Relaxed structures from a DFT study of SiF4 adsorbed on fluorinated α-Al2O3(0001), with 15.3 bridging F per nm²

They can include metastable forms and reference structures, such as a clean host or a free molecule. Learned potentials proposed many of the starting structures, and made any amorphous part.

The free adsorbate (4 F and 1 Si atoms), relaxed in r2SCAN+rVV10:
5
pbc="F F F"
Si 0 0 0
F -0.141 -1.118 -1.078
F -1.401 0.619 0.292
F 0.581 -0.612 1.311
F 0.96 1.111 -0.524

A slab (42 Al, 46 F, 42 O and 1 Si atoms), relaxed in r2SCAN+rVV10 with the first 28 atoms held:
131
Lattice="12.5758 0 0 -6.2879 10.891 0 0 0 23" pbc="T T F"
F 10.91 0.639 5
F 1.387 1.123 5.001
F 3.873 1.349 5.001
F 6.419 2.195 5.001
F 9.472 2.679 5
F -0.618 2.905 5
F 1.928 3.751 5
F 4.981 4.235 5
F 7.466 4.461 5
F -2.563 5.307 5
F 0.489 5.791 5
F 2.975 6.017 5
F 5.521 6.863 5
F -4.002 7.347 5
F -1.516 7.573 5
F 1.03 8.419 5.001
F 4.082 8.903 5
F 6.568 9.129 5
F -3.462 9.975 5
F -0.409 10.459 5
F 2.077 10.684 5
Al 5.391 1.038 5.824
Al 0.899 2.593 5.824
Al 8.984 4.149 5.824
Al 4.492 5.705 5.824
Al 0.001 7.261 5.824
Al -4.49 8.817 5.824
Al 3.594 10.373 5.824
Al 2.696 0.519 6.153
Al 10.78 2.075 6.153
Al 6.289 3.631 6.153
Al 1.797 5.186 6.152
Al -2.694 6.742 6.152
Al 5.391 8.298 6.152
Al 0.899 9.854 6.153
O 4.28 0.076 7.066
O 6.778 0.556 7.066
O 9.605 0.924 7.066
O -0.212 1.632 7.066
O 2.287 2.112 7.067
O 5.114 2.48 7.066
O 7.873 3.188 7.066
O 10.371 3.668 7.066
O 0.622 4.036 7.066
O 3.381 4.744 7.066
O 5.88 5.224 7.066
O 8.707 5.592 7.066
O -1.11 6.3 7.066
O 1.389 6.78 7.066
O 4.215 7.147 7.066
O 6.975 7.856 7.066
O -3.103 8.335 7.066
O -0.276 8.704 7.066
O 2.483 9.412 7.066
O 4.982 9.891 7.066
O -4.768 10.259 7.066
Al 0.001 0 7.881
Al 8.085 1.556 7.881
Al 3.595 3.112 7.881
Al -0.898 4.668 7.881
Al 7.187 6.224 7.882
Al 2.696 7.78 7.88
Al -1.796 9.335 7.882
Al 5.391 1.037 8.426
Al 0.899 2.593 8.426
Al 8.984 4.149 8.426
Al 4.493 5.705 8.425
Al 0 7.262 8.425
Al -4.491 8.816 8.426
Al 3.594 10.373 8.426
O 8.362 0.112 9.242
O 11.188 0.483 9.242
O 1.112 0.961 9.241
O 3.87 1.668 9.242
O 6.698 2.038 9.241
O 9.198 2.517 9.242
O -0.621 3.225 9.242
O 2.207 3.595 9.244
O 4.705 4.072 9.242
O 7.463 4.78 9.242
O -2.285 5.15 9.242
O 0.213 5.63 9.241
O 2.972 6.336 9.241
O 5.799 6.706 9.242
O 8.299 7.184 9.242
O -1.52 7.892 9.242
O 1.307 8.262 9.242
O 3.807 8.74 9.241
O 6.564 9.447 9.242
O -3.184 9.817 9.242
O -0.684 10.296 9.242
Al 2.695 0.517 10.163
Al 10.78 2.075 10.163
Al 6.29 3.63 10.162
Al 1.795 5.189 10.156
Al -2.694 6.742 10.163
Al 5.39 8.298 10.164
Al 0.899 9.854 10.163
Al 0 0 10.477
Al 8.086 1.556 10.477
Al 3.596 3.106 10.477
Al -0.897 4.668 10.478
Al 7.186 6.223 10.478
Al 2.696 7.781 10.475
Al -1.796 9.335 10.477
F 7.056 0.402 11.311
F 9.6 1.242 11.311
F -0.485 1.468 11.311
F 2.56 1.956 11.307
F 5.112 2.796 11.307
F 7.601 3.025 11.31
F -1.925 3.512 11.312
F 0.621 4.353 11.307
F 3.112 4.583 11.312
F 6.157 5.066 11.31
F 8.701 5.909 11.311
F -1.383 6.136 11.311
F 1.67 6.623 11.309
F 4.209 7.466 11.309
F 6.701 7.692 11.311
F -2.825 8.18 11.311
F -0.281 9.022 11.311
F 2.21 9.248 11.311
F 5.259 9.736 11.311
F -4.773 10.576 11.31
F -2.282 10.804 11.31
F 4.4 5.717 13.716
F 3.571 3.3 13.776
F 1.903 5.228 13.945
Si 3.339 4.747 14.319
F 3.484 4.73 15.872

A slab (42 Al, 46 F, 42 O and 1 Si atoms), relaxed in r2SCAN+rVV10 with the first 28 atoms held:
131
Lattice="12.5758 0 0 -6.2879 10.891 0 0 0 23" pbc="T T F"
F 10.91 0.639 5
F 1.387 1.123 5.001
F 3.873 1.349 5.001
F 6.419 2.195 5.001
F 9.472 2.679 5
F -0.618 2.905 5
F 1.928 3.751 5
F 4.981 4.235 5
F 7.466 4.461 5
F -2.563 5.307 5
F 0.489 5.791 5
F 2.975 6.017 5
F 5.521 6.863 5
F -4.002 7.347 5
F -1.516 7.573 5
F 1.03 8.419 5.001
F 4.082 8.903 5
F 6.568 9.129 5
F -3.462 9.975 5
F -0.409 10.459 5
F 2.077 10.684 5
Al 5.391 1.038 5.824
Al 0.899 2.593 5.824
Al 8.984 4.149 5.824
Al 4.492 5.705 5.824
Al 0.001 7.261 5.824
Al -4.49 8.817 5.824
Al 3.594 10.373 5.824
Al 2.696 0.519 6.153
Al 10.78 2.075 6.152
Al 6.289 3.631 6.153
Al 1.797 5.186 6.152
Al -2.694 6.742 6.152
Al 5.39 8.298 6.152
Al 0.899 9.854 6.153
O 4.28 0.076 7.066
O 6.779 0.556 7.066
O 9.605 0.924 7.066
O -0.212 1.632 7.066
O 2.287 2.112 7.066
O 5.114 2.48 7.066
O 7.873 3.188 7.066
O 10.371 3.668 7.065
O 0.622 4.036 7.065
O 3.381 4.744 7.066
O 5.88 5.224 7.066
O 8.706 5.592 7.066
O -1.11 6.3 7.065
O 1.389 6.78 7.066
O 4.215 7.147 7.065
O 6.975 7.856 7.066
O -3.103 8.335 7.065
O -0.276 8.703 7.066
O 2.483 9.412 7.066
O 4.982 9.892 7.066
O -4.767 10.259 7.066
Al 0.001 0 7.881
Al 8.085 1.556 7.881
Al 3.594 3.112 7.882
Al -0.897 4.668 7.88
Al 7.186 6.224 7.881
Al 2.696 7.779 7.881
Al -1.796 9.335 7.881
Al 5.391 1.037 8.426
Al 0.9 2.593 8.425
Al 8.983 4.15 8.425
Al 4.492 5.704 8.426
Al 0.001 7.261 8.425
Al -4.49 8.816 8.425
Al 3.594 10.372 8.426
O 8.362 0.113 9.242
O 11.19 0.483 9.243
O 1.112 0.961 9.242
O 3.871 1.669 9.242
O 6.697 2.038 9.242
O 9.196 2.518 9.241
O -0.621 3.224 9.24
O 2.206 3.594 9.242
O 4.705 4.073 9.242
O 7.463 4.78 9.242
O -2.286 5.15 9.241
O 0.214 5.629 9.24
O 2.971 6.336 9.242
O 5.799 6.705 9.241
O 8.299 7.184 9.242
O -1.519 7.892 9.242
O 1.307 8.262 9.242
O 3.807 8.74 9.241
O 6.565 9.447 9.241
O -3.183 9.817 9.241
O -0.683 10.296 9.242
Al 2.697 0.518 10.161
Al 10.777 2.077 10.156
Al 6.288 3.63 10.163
Al 1.797 5.186 10.163
Al -2.694 6.742 10.163
Al 5.389 8.297 10.163
Al 0.9 9.854 10.163
Al 8.086 1.556 10.477
Al 3.593 3.112 10.478
Al -0.897 4.669 10.474
Al 7.187 6.224 10.477
Al 2.695 7.779 10.476
Al -1.795 9.335 10.476
Al -6.285 10.885 10.477
F 7.058 0.401 11.312
F 9.604 1.241 11.307
F -0.481 1.471 11.312
F 2.565 1.954 11.31
F 5.108 2.798 11.311
F 7.6 3.025 11.31
F -1.923 3.512 11.309
F 0.616 4.355 11.308
F 3.107 4.58 11.311
F 6.158 5.069 11.311
F 8.702 5.91 11.31
F -1.384 6.136 11.31
F 1.666 6.625 11.31
F 4.21 7.464 11.31
F 6.701 7.692 11.31
F -2.824 8.181 11.31
F -0.281 9.021 11.31
F 2.21 9.248 11.31
F 5.255 9.736 11.307
F -4.769 10.575 11.307
F -2.28 10.804 11.31
F 0.8 2.622 13.714
F 0.003 0.195 13.775
F 10.886 2.1 13.946
Si -0.248 1.637 14.318
F -0.1 1.623 15.871

A slab (42 Al, 46 F, 42 O and 1 Si atoms), relaxed in r2SCAN+rVV10 with the first 28 atoms held:
131
Lattice="12.5758 0 0 -6.2879 10.891 0 0 0 23" pbc="T T F"
F 10.91 0.639 5
F 1.387 1.123 5.001
F 3.873 1.349 5.001
F 6.419 2.195 5.001
F 9.472 2.679 5
F -0.618 2.905 5
F 1.928 3.751 5
F 4.981 4.235 5
F 7.466 4.461 5
F -2.563 5.307 5
F 0.489 5.791 5
F 2.975 6.017 5
F 5.521 6.863 5
F -4.002 7.347 5
F -1.516 7.573 5
F 1.03 8.419 5.001
F 4.082 8.903 5
F 6.568 9.129 5
F -3.462 9.975 5
F -0.409 10.459 5
F 2.077 10.684 5
Al 5.391 1.038 5.824
Al 0.899 2.593 5.824
Al 8.984 4.149 5.824
Al 4.492 5.705 5.824
Al 0.001 7.261 5.824
Al -4.49 8.817 5.824
Al 3.594 10.373 5.824
Al 2.696 0.519 6.153
Al 10.78 2.075 6.152
Al 6.289 3.631 6.152
Al 1.797 5.186 6.152
Al -2.694 6.742 6.152
Al 5.39 8.298 6.152
Al 0.899 9.854 6.153
O 4.28 0.076 7.066
O 6.778 0.556 7.066
O 9.605 0.924 7.066
O -0.212 1.632 7.066
O 2.287 2.112 7.066
O 5.114 2.48 7.066
O 7.873 3.188 7.066
O 10.371 3.668 7.066
O 0.622 4.036 7.066
O 3.381 4.744 7.066
O 5.88 5.224 7.065
O 8.707 5.592 7.066
O -1.11 6.3 7.066
O 1.389 6.779 7.066
O 4.215 7.147 7.066
O 6.975 7.856 7.065
O -3.102 8.336 7.066
O -0.276 8.703 7.066
O 2.483 9.412 7.066
O 4.982 9.891 7.066
O -4.767 10.259 7.066
Al 0.001 0 7.881
Al 8.085 1.556 7.881
Al 3.594 3.112 7.881
Al -0.897 4.668 7.881
Al 7.187 6.224 7.88
Al 2.696 7.78 7.881
Al -1.795 9.336 7.881
Al 5.391 1.038 8.425
Al 0.9 2.593 8.426
Al 8.984 4.149 8.426
Al 4.492 5.705 8.425
Al 0.001 7.261 8.425
Al -4.491 8.818 8.425
Al 3.594 10.372 8.426
O 8.362 0.113 9.241
O 11.188 0.482 9.242
O 1.113 0.961 9.242
O 3.87 1.668 9.242
O 6.698 2.038 9.241
O 9.197 2.517 9.242
O -0.621 3.224 9.241
O 2.207 3.594 9.24
O 4.706 4.072 9.241
O 7.463 4.78 9.24
O -2.284 5.15 9.242
O 0.214 5.629 9.243
O 2.972 6.336 9.242
O 5.799 6.706 9.241
O 8.298 7.186 9.239
O -1.52 7.891 9.241
O 1.308 8.261 9.241
O 3.807 8.74 9.242
O 6.565 9.448 9.241
O -3.184 9.816 9.243
O -0.684 10.296 9.24
Al 2.696 0.518 10.163
Al 10.78 2.074 10.163
Al 6.289 3.63 10.162
Al 1.799 5.186 10.162
Al -2.697 6.743 10.155
Al 5.39 8.298 10.163
Al 0.9 9.854 10.162
Al 0.001 0 10.476
Al 8.085 1.556 10.476
Al 3.594 3.111 10.476
Al -0.894 4.663 10.477
Al 7.186 6.223 10.476
Al 2.695 7.779 10.477
Al -1.794 9.335 10.477
F 7.056 0.402 11.309
F 9.599 1.243 11.311
F -0.485 1.468 11.31
F 2.566 1.956 11.31
F 5.109 2.797 11.31
F 7.6 3.025 11.31
F -1.927 3.514 11.311
F 0.623 4.349 11.304
F 3.11 4.581 11.309
F 6.158 5.068 11.31
F 8.704 5.905 11.3
F -1.383 6.136 11.314
F 1.665 6.624 11.312
F 4.21 7.465 11.311
F 6.702 7.692 11.309
F -2.821 8.176 11.313
F -0.277 9.021 11.304
F 2.211 9.249 11.31
F 5.26 9.736 11.31
F -4.772 10.577 11.311
F -2.281 10.802 11.312
F -0.626 5.11 13.83
F -0.715 7.665 13.773
F -2.872 6.315 13.963
Si -1.366 6.377 14.363
F -1.249 6.413 15.918
